Relaxed surfaces of MoPd7 (C2/m)

Miller indices refer to the conventional cell with roughly a = 8.7 Å, b = 3.9 Å, c = 7.8 Å, beta = 116.6°. A slab's termination, or an adsorbate's site, needn't be the most stable one. Unless it was free, the lattice is the bulk crystal's, which may come from another functional.

A (112) slab (5 Mo and 35 Pd atoms), relaxed in r2SCAN:
40
Lattice="4.7915 0 0 -0.0002 11.014 0 0 0 23.6462" pbc="T T F"
Pd 3.174 0.024 7.333
Pd 3.176 2.856 7.294
Pd 0.78 4.187 7.303
Pd 0.805 6.869 7.283
Pd 3.16 8.183 7.256
Pd 0.816 9.595 7.33
Pd 0.77 1.398 7.351
Mo 3.153 5.458 7.571
Pd 3.976 6.92 9.533
Mo 1.605 8.31 9.486
Pd 3.984 9.635 9.544
Pd 3.975 1.362 9.643
Pd 1.575 2.75 9.599
Pd 3.974 4.139 9.588
Pd 1.596 5.558 9.565
Pd 1.55 10.985 9.603
Pd 0.045 8.312 11.744
Mo 0 0 11.823
Pd 0 5.507 11.823
Pd 2.402 6.912 11.767
Pd 2.406 9.648 11.772
Pd 2.385 1.366 11.874
Pd 4.747 2.702 11.903
Pd 2.389 4.102 11.879
Pd 3.241 0.029 14.043
Pd 3.216 8.264 14.047
Pd 0.816 9.652 14.003
Pd 0.807 1.379 14.102
Pd 0.816 4.094 14.113
Pd 3.195 5.456 14.081
Pd 0.817 6.875 14.059
Mo 3.187 2.704 14.16
Mo 1.639 5.556 16.075
Pd 3.976 1.419 16.316
Pd 4.011 6.827 16.343
Pd 4.021 9.616 16.295
Pd 1.618 10.99 16.313
Pd 1.631 2.831 16.39
Pd 3.986 4.144 16.363
Pd 1.615 8.158 16.352

A (31-2) slab (5 Mo and 35 Pd atoms), relaxed in r2SCAN:
40
Lattice="7.2849 0 0 -1.0212 7.2329 0 0 0 23.6877" pbc="T T F"
Pd 4.176 0.619 7.343
Pd 6.78 1.49 7.341
Pd 2.011 2.49 7.271
Pd 4.798 3.329 7.341
Pd 2.593 5.12 7.32
Pd 5.306 6 7.316
Pd 0.528 6.903 7.316
Mo 0.058 4.252 7.574
Mo 7.281 0.012 9.518
Pd 2.56 0.898 9.56
Pd 5.244 1.788 9.63
Pd 0.508 2.703 9.609
Pd 3.128 3.608 9.577
Pd 5.747 4.534 9.618
Pd 1.027 5.448 9.578
Pd 3.713 6.339 9.587
Pd 5.74 0.294 11.833
Pd 0.995 1.206 11.795
Pd 3.677 2.113 11.833
Mo 6.242 3.005 11.844
Pd 2.089 6.621 11.844
Pd 1.522 3.897 11.854
Pd 4.203 4.804 11.892
Pd -0.542 5.716 11.854
Pd 4.171 0.561 14.109
Pd 6.737 1.476 14.07
Pd 2.07 2.402 14.11
Pd 4.691 3.307 14.078
Pd -0.045 4.221 14.058
Pd 2.638 5.111 14.128
Pd 0.464 6.903 14.101
Mo 5.203 5.998 14.17
Mo 5.14 1.758 16.114
Pd 0.401 2.681 16.347
Pd 5.704 4.52 16.347
Pd 1.023 5.391 16.344
Pd 7.177 0.009 16.372
Pd 2.605 0.889 16.368
Pd 3.188 3.52 16.417
Pd 3.65 6.34 16.372
